Relaxed surfaces of SrRuGe3 (I4mm)

Miller indices refer to the conventional cell with roughly a = 4.4 Å, c = 10.1 Å. A slab's termination, or an adsorbate's site, needn't be the most stable one. Unless it was free, the lattice is the bulk crystal's, which may come from another functional.

A (100) slab (12 Ge, 4 Ru and 4 Sr atoms), relaxed in RPBE:
20
Lattice="4.5464 0 0 0 10.3116 0 0 0 22.2197" pbc="T T F"
Ge 2.273 2.745 7.676
Ge 2.273 7.652 7.75
Ge 0 4.285 7.813
Sr 0 10.294 7.789
Ru 0 6.715 7.871
Ru 2.273 1.545 9.84
Ge 0 2.599 9.958
Ge 2.273 9.4 9.951
Sr 2.273 5.191 10.065
Ge 0 7.727 10.088
Ge 2.273 2.572 12.131
Sr 0 0.036 12.154
Ge 0 4.244 12.269
Ge 2.273 7.755 12.262
Ru 0 6.701 12.38
Ru 2.273 1.559 14.349
Sr 2.273 5.138 14.431
Ge 2.273 9.441 14.407
Ge 0 2.496 14.47
Ge 0 7.901 14.543

A (100) slab with H added as an adsorbate (24 Ge, 1 H, 8 Ru and 8 Sr atoms), relaxed in RPBE with the first 20 atoms held:
41
Lattice="9.0929 0 0 0 10.3116 0 0 0 22.2197" pbc="T T F"
Ge 2.273 2.745 6.426
Ge 6.82 2.745 6.426
Ge 2.273 7.652 6.5
Ge 6.82 7.652 6.5
Sr 0 10.294 6.539
Sr 4.546 10.294 6.539
Ge 0 4.285 6.563
Ge 4.546 4.285 6.563
Ru 0 6.715 6.621
Ru 4.546 6.715 6.621
Ru 2.273 1.545 8.59
Ru 6.82 1.545 8.59
Ge 0 2.599 8.708
Ge 4.546 2.599 8.708
Ge 2.273 9.4 8.701
Ge 6.82 9.4 8.701
Sr 2.273 5.191 8.815
Sr 6.82 5.191 8.815
Ge 0 7.727 8.838
Ge 4.546 7.727 8.838
Sr 0.003 0.024 10.898
Sr 4.543 0.024 10.898
Ge 6.82 2.53 10.877
Ge 2.273 2.593 10.886
Ge 0.004 4.259 11.009
Ge 4.543 4.259 11.009
Ge 2.273 7.771 11.04
Ge 6.82 7.758 11.004
Ru 0.005 6.713 11.124
Ru 4.541 6.713 11.124
Ru 6.82 1.53 13.102
Ge 4.594 2.51 13.137
Ge 9.046 2.51 13.137
Ge 6.82 9.416 13.147
Ru 2.273 1.67 13.178
Sr 2.273 5.135 13.181
Sr 6.82 5.172 13.165
Ge 2.273 9.51 13.171
Ge 0.028 7.935 13.28
Ge 4.518 7.935 13.28
H 2.273 2.819 14.391

A (100) slab with H added as an adsorbate (24 Ge, 1 H, 8 Ru and 8 Sr atoms), relaxed in RPBE with the first 20 atoms held:
41
Lattice="9.0929 0 0 0 10.3116 0 0 0 22.2197" pbc="T T F"
Ge 2.273 2.745 6.426
Ge 6.82 2.745 6.426
Ge 2.273 7.652 6.5
Ge 6.82 7.652 6.5
Sr 0 10.294 6.539
Sr 4.546 10.294 6.539
Ge 0 4.285 6.563
Ge 4.546 4.285 6.563
Ru 0 6.715 6.621
Ru 4.546 6.715 6.621
Ru 2.273 1.545 8.59
Ru 6.82 1.545 8.59
Ge 0 2.599 8.708
Ge 4.546 2.599 8.708
Ge 2.273 9.4 8.701
Ge 6.82 9.4 8.701
Sr 2.273 5.191 8.815
Sr 6.82 5.191 8.815
Ge 0 7.727 8.838
Ge 4.546 7.727 8.838
Sr 0.016 0.01 10.923
Sr 4.53 0.01 10.923
Ge 6.82 2.523 10.882
Ge 2.273 2.617 10.889
Ge 0.022 4.255 10.986
Ge 4.524 4.255 10.986
Ge 6.819 7.76 11.049
Ru 4.547 6.703 11.125
Ru 9.092 6.703 11.126
Ge 2.273 7.725 11.055
Ru 6.82 1.534 13.097
Ru 2.274 1.462 13.172
Sr 2.273 5.084 13.201
Sr 6.82 5.095 13.181
Ge 6.82 9.424 13.213
Ge 0.02 2.399 13.279
Ge 4.527 2.4 13.279
Ge 0.009 7.866 13.324
Ge 4.538 7.866 13.323
Ge 2.274 9.393 13.356
H 2.277 1.533 14.81
